Relaxed structures from a DFT study of interstitial O at the Σ5 (210)[001] symmetric tilt grain boundary in CsCl-type RuAl

They can include metastable forms and reference structures, such as a clean host or a free molecule. Learned potentials proposed many of the starting structures, and made any amorphous part.

A slab (Al102ORu102, net moment 0.9 μB), relaxed in r2SCAN with the first 36 atoms held:
205
Lattice="8.9491 0 0 0 13.3405 0 0 0 34.93" pbc="T T F"
Al 1.495 3.651 14.6
Al 4.478 3.651 14.6
Al 7.461 3.651 14.6
Ru 0.003 8.196 14.879
Ru 2.986 8.196 14.879
Ru 5.969 8.196 14.879
Ru 0.003 1.522 14.97
Ru 2.986 1.522 14.97
Ru 5.969 1.522 14.97
Al 1.495 12.817 15.51
Al 4.478 12.817 15.51
Al 7.461 12.817 15.51
Ru 1.495 6.225 15.707
Ru 4.478 6.225 15.707
Ru 7.461 6.225 15.707
Ru 0.003 10.901 16.637
Ru 2.986 10.901 16.637
Ru 5.969 10.901 16.637
Al 1.495 8.833 16.731
Al 4.478 8.833 16.731
Al 7.461 8.833 16.731
Al 1.495 2.046 16.805
Al 4.478 2.046 16.805
Al 7.461 2.046 16.805
Ru 0.003 4.036 16.999
Ru 2.986 4.036 16.999
Ru 5.969 4.036 16.999
Al 1.495 5.83 18.106
Al 4.478 5.83 18.106
Al 7.461 5.83 18.106
Al 1.495 12.474 18.094
Al 4.478 12.474 18.094
Al 7.461 12.474 18.094
Ru 0.003 7.904 18.471
Ru 2.986 7.904 18.471
Ru 5.969 7.904 18.471
Al 1.495 0.7 6.539
Al 4.478 0.7 6.539
Al 7.461 0.7 6.539
Al 1.495 7.336 6.501
Al 4.478 7.336 6.501
Al 7.461 7.336 6.501
Ru 0.003 5.449 7.019
Ru 2.986 5.449 7.019
Ru 5.969 5.449 7.019
Ru 0.003 12.149 7.021
Ru 2.986 12.149 7.021
Ru 5.969 12.149 7.021
Al 1.495 3.527 7.737
Al 4.478 3.527 7.737
Al 7.461 3.527 7.737
Al 1.495 10.204 7.706
Al 4.478 10.204 7.706
Al 7.461 10.204 7.706
Ru 0.003 1.567 8.327
Ru 2.986 1.567 8.327
Ru 5.969 1.567 8.327
Ru 0.003 8.225 8.272
Ru 2.986 8.225 8.272
Ru 5.969 8.225 8.272
Al 1.495 6.178 9.001
Al 4.478 6.178 9.001
Al 7.461 6.178 9.001
Al 1.495 12.86 9.025
Al 4.478 12.86 9.025
Al 7.461 12.86 9.025
Ru 0.003 4.186 9.704
Ru 2.986 4.186 9.704
Ru 5.969 4.186 9.703
Ru 0.003 10.868 9.674
Ru 2.986 10.868 9.674
Ru 5.969 10.868 9.674
Al 1.495 8.878 10.322
Al 4.478 8.878 10.322
Al 7.461 8.878 10.322
Al 1.495 2.233 10.421
Al 4.478 2.233 10.421
Al 7.461 2.233 10.421
Ru 0.004 0.225 11
Ru 2.986 0.225 11
Ru 5.97 0.225 11
Ru 0.004 6.863 10.974
Ru 2.987 6.863 10.974
Ru 5.97 6.863 10.974
Al 1.495 4.878 11.65
Al 4.478 4.878 11.65
Al 7.461 4.878 11.65
Al 1.495 11.549 11.64
Al 4.478 11.549 11.64
Al 7.461 11.549 11.64
Ru 0.004 9.561 12.336
Ru 2.987 9.561 12.336
Ru 5.97 9.561 12.336
Ru 0.004 2.963 12.469
Ru 2.987 2.963 12.469
Ru 5.97 2.963 12.469
Al 1.495 7.555 12.891
Al 4.478 7.555 12.891
Al 7.461 7.555 12.891
Al 1.495 0.893 12.957
Al 4.478 0.893 12.957
Al 7.461 0.893 12.957
Ru 0.003 12.207 13.645
Ru 2.986 12.207 13.645
Ru 5.969 12.207 13.645
Ru 0.004 5.592 13.729
Ru 2.986 5.592 13.729
Ru 5.97 5.592 13.73
Al 1.495 10.282 14.361
Al 4.478 10.282 14.361
Al 7.461 10.282 14.361
Ru 0.003 1.187 18.534
Ru 2.986 1.187 18.532
Ru 5.97 1.187 18.533
Al 1.495 3.24 19.197
Al 4.478 3.24 19.197
Al 7.46 3.24 19.197
Al 1.495 9.863 19.255
Al 4.478 9.863 19.254
Al 7.461 9.864 19.253
Ru 0.004 5.189 19.943
Ru 2.987 5.19 19.944
Ru 5.97 5.19 19.943
Ru 0.004 11.815 19.92
Ru 2.987 11.813 19.919
Ru 5.969 11.814 19.918
Al 1.498 0.502 20.579
Al 4.478 0.504 20.574
Al 7.458 0.502 20.579
Al 1.496 7.21 20.562
Al 4.478 7.209 20.563
Al 7.46 7.21 20.561
Ru 0.003 2.504 21.186
Ru 2.987 2.505 21.188
Ru 5.969 2.505 21.187
Ru 0.002 9.168 21.227
Ru 2.988 9.168 21.23
Ru 5.97 9.168 21.23
Al 1.494 4.487 21.914
Al 4.478 4.487 21.914
Al 7.461 4.487 21.914
Al 1.498 11.143 21.946
Al 4.479 11.141 21.948
Al 7.458 11.144 21.946
Ru 0.003 6.517 22.572
Ru 2.987 6.516 22.575
Ru 5.97 6.515 22.573
Ru 0.004 13.145 22.565
Ru 2.995 13.147 22.567
Ru 5.96 13.147 22.568
Al 1.497 1.825 23.179
Al 4.479 1.83 23.184
Al 7.458 1.825 23.179
Al 1.493 8.497 23.221
Al 4.482 8.492 23.231
Al 7.46 8.495 23.23
Ru 0.002 3.819 23.885
Ru 2.985 3.821 23.885
Ru 5.971 3.822 23.886
Ru 2.99 10.449 23.948
Ru 0.003 10.45 23.938
Ru 5.967 10.451 23.949
Al 1.492 5.828 24.503
Al 4.481 5.83 24.509
Al 7.461 5.831 24.509
Al 1.513 12.471 24.552
Al 4.478 12.46 24.601
Al 7.444 12.469 24.551
Ru 0.002 1.123 25.164
Ru 2.988 1.125 25.174
Ru 5.971 1.123 25.174
Ru 0.01 7.798 25.362
Ru 2.982 7.799 25.366
Ru 5.968 7.795 25.382
Al 1.494 3.068 25.832
Al 4.486 3.075 25.833
Al 7.456 3.076 25.836
Al 1.497 9.871 25.933
Al 4.479 9.881 25.934
Al 7.461 9.862 25.935
Ru 0.008 5.114 26.483
Ru 2.981 5.112 26.474
Ru 5.972 5.134 26.491
Ru 0.003 11.889 26.563
Ru 2.963 11.915 26.708
Ru 5.998 11.91 26.709
Al 1.479 0.57 27.176
Al 4.482 0.564 27.179
Al 7.476 0.57 27.179
Ru 1.502 7.095 27.326
Ru 4.434 7.087 27.337
Ru 7.495 7.098 27.332
Ru 2.989 2.546 27.846
Ru 0.003 2.55 27.853
Ru 5.97 2.547 27.854
Ru 0.015 9.119 27.88
Ru 2.983 9.15 27.875
Ru 5.97 9.118 27.869
Al 1.501 4.476 28.378
Al 4.475 4.476 28.375
Al 7.46 4.483 28.382
Al 4.485 11.049 28.455
Al 1.468 11.116 28.515
Al 7.485 11.098 28.511
O 0.002 10.749 29.477

A slab (Al102ORu102, net moment 1.7 μB), relaxed in r2SCAN with the first 36 atoms held:
205
Lattice="8.9491 0 0 0 13.3405 0 0 0 34.93" pbc="T T F"
Al 1.495 3.651 14.6
Al 4.478 3.651 14.6
Al 7.461 3.651 14.6
Ru 0.003 8.196 14.879
Ru 2.986 8.196 14.879
Ru 5.969 8.196 14.879
Ru 0.003 1.522 14.97
Ru 2.986 1.522 14.97
Ru 5.969 1.522 14.97
Al 1.495 12.817 15.51
Al 4.478 12.817 15.51
Al 7.461 12.817 15.51
Ru 1.495 6.225 15.707
Ru 4.478 6.225 15.707
Ru 7.461 6.225 15.707
Ru 0.003 10.901 16.637
Ru 2.986 10.901 16.637
Ru 5.969 10.901 16.637
Al 1.495 8.833 16.731
Al 4.478 8.833 16.731
Al 7.461 8.833 16.731
Al 1.495 2.046 16.805
Al 4.478 2.046 16.805
Al 7.461 2.046 16.805
Ru 0.003 4.036 16.999
Ru 2.986 4.036 16.999
Ru 5.969 4.036 16.999
Al 1.495 5.83 18.106
Al 4.478 5.83 18.106
Al 7.461 5.83 18.106
Al 1.495 12.474 18.094
Al 4.478 12.474 18.094
Al 7.461 12.474 18.094
Ru 0.003 7.904 18.471
Ru 2.986 7.904 18.471
Ru 5.969 7.904 18.471
O 1.494 12.768 5.63
Al 1.494 0.96 6.51
Al 1.495 7.335 6.505
Al 4.478 7.343 6.498
Al 7.46 7.343 6.498
Al 4.531 0.703 6.573
Al 7.407 0.704 6.573
Ru 0.042 12.143 6.94
Ru 2.946 12.143 6.939
Ru 2.992 5.454 7.016
Ru 5.969 5.454 7.014
Ru 8.946 5.455 7.017
Ru 5.969 12.126 7.033
Al 4.488 3.532 7.735
Al 7.45 3.531 7.735
Al 1.495 3.551 7.746
Al 4.453 10.2 7.719
Al 7.485 10.2 7.719
Al 1.495 10.161 7.768
Ru 2.998 1.565 8.292
Ru 8.94 1.565 8.292
Ru 0 8.206 8.284
Ru 2.989 8.206 8.284
Ru 5.969 8.238 8.266
Ru 5.969 1.564 8.373
Al 1.495 6.164 9.005
Al 4.485 6.173 9.001
Al 7.454 6.173 9.002
Al 4.473 12.846 9.023
Al 7.465 12.846 9.023
Al 1.495 12.872 8.997
Ru 2.99 4.178 9.702
Ru 5.969 4.181 9.709
Ru 8.948 4.178 9.703
Ru 0.011 10.878 9.667
Ru 2.978 10.877 9.667
Ru 5.969 10.865 9.681
Al 1.495 8.869 10.33
Al 4.478 8.882 10.325
Al 7.461 8.882 10.325
Al 1.495 2.232 10.416
Al 4.473 2.233 10.436
Al 7.465 2.233 10.435
Ru 0.007 0.225 10.984
Ru 2.983 0.225 10.984
Ru 5.969 0.22 11
Ru 0.002 6.859 10.975
Ru 2.988 6.859 10.975
Ru 5.969 6.863 10.973
Al 1.495 4.875 11.647
Al 4.476 11.546 11.643
Al 7.462 11.546 11.643
Al 1.495 11.553 11.646
Al 4.478 4.876 11.652
Al 7.461 4.876 11.652
Ru 0.002 9.56 12.341
Ru 2.988 9.56 12.341
Ru 5.97 9.559 12.341
Ru 0.005 2.961 12.473
Ru 2.985 2.961 12.473
Ru 5.97 2.96 12.474
Al 1.495 7.554 12.89
Al 4.478 7.553 12.891
Al 7.461 7.554 12.891
Al 1.495 0.89 12.951
Al 4.474 0.887 12.954
Al 7.464 0.887 12.954
Ru 0.004 12.207 13.647
Ru 2.986 12.207 13.647
Ru 5.97 12.208 13.645
Ru 0.004 5.592 13.73
Ru 2.986 5.592 13.73
Ru 5.97 5.592 13.73
Al 1.495 10.283 14.361
Al 4.478 10.284 14.363
Al 7.46 10.284 14.363
Ru 0.003 1.187 18.533
Ru 2.986 1.187 18.533
Ru 5.969 1.187 18.533
Al 1.495 3.24 19.197
Al 4.478 3.24 19.198
Al 7.461 3.24 19.197
Al 1.495 9.863 19.255
Al 4.479 9.864 19.253
Al 7.46 9.863 19.253
Ru 0.004 5.191 19.944
Ru 2.987 5.19 19.944
Ru 5.97 5.19 19.943
Ru 0.004 11.813 19.918
Ru 2.987 11.813 19.918
Ru 5.97 11.814 19.918
Al 1.495 0.503 20.577
Al 4.478 0.504 20.577
Al 7.461 0.504 20.577
Al 1.495 7.21 20.563
Al 4.478 7.21 20.562
Al 7.461 7.21 20.562
Ru 0.004 2.505 21.188
Ru 2.986 2.505 21.188
Ru 5.97 2.506 21.188
Ru 0.002 9.169 21.229
Ru 2.989 9.169 21.229
Ru 5.969 9.169 21.23
Al 1.495 4.488 21.914
Al 4.479 4.487 21.914
Al 7.46 4.487 21.914
Al 1.495 11.144 21.946
Al 4.479 11.145 21.946
Al 7.461 11.144 21.946
Ru 0.002 6.517 22.576
Ru 2.988 6.516 22.575
Ru 5.97 6.516 22.573
Ru 0.004 13.147 22.566
Ru 2.986 13.147 22.566
Ru 5.97 13.147 22.566
Al 1.495 1.827 23.182
Al 4.48 1.827 23.181
Al 7.46 1.827 23.182
Al 1.496 8.498 23.219
Al 4.482 8.495 23.233
Al 7.457 8.495 23.23
Ru 0.001 3.82 23.885
Ru 2.989 3.82 23.885
Ru 5.969 3.822 23.887
Ru 0.004 10.452 23.942
Ru 2.987 10.452 23.942
Ru 5.97 10.454 23.944
Al 1.496 5.826 24.502
Al 4.482 5.832 24.51
Al 7.457 5.831 24.509
Al 1.496 12.466 24.57
Al 4.479 12.463 24.568
Al 7.461 12.464 24.569
Ru 0.001 1.121 25.17
Ru 2.991 1.12 25.17
Ru 5.97 1.118 25.172
Ru 0.013 7.797 25.36
Ru 2.977 7.796 25.364
Ru 5.972 7.792 25.381
Al 1.497 3.061 25.827
Al 4.488 3.072 25.835
Al 7.451 3.071 25.834
Al 1.496 9.877 25.922
Al 4.478 9.861 25.924
Al 7.463 9.863 25.924
Ru 0.008 5.101 26.47
Ru 2.982 5.106 26.474
Ru 5.971 5.135 26.498
Ru 0.002 11.911 26.662
Ru 2.992 11.91 26.662
Ru 5.971 11.904 26.663
Al 1.496 0.567 27.178
Al 4.482 0.569 27.185
Al 7.459 0.569 27.184
Ru 1.486 7.079 27.325
Ru 4.426 7.085 27.334
Ru 7.525 7.084 27.333
Ru 0.005 2.545 27.847
Ru 2.987 2.545 27.849
Ru 5.971 2.547 27.858
Ru 0.021 9.136 27.89
Ru 2.97 9.13 27.889
Ru 5.973 9.091 27.878
Al 1.495 4.474 28.375
Al 4.473 4.477 28.381
Al 7.468 4.477 28.381
Al 4.485 11.035 28.425
Al 7.456 11.039 28.426
Al 1.497 11.071 28.432
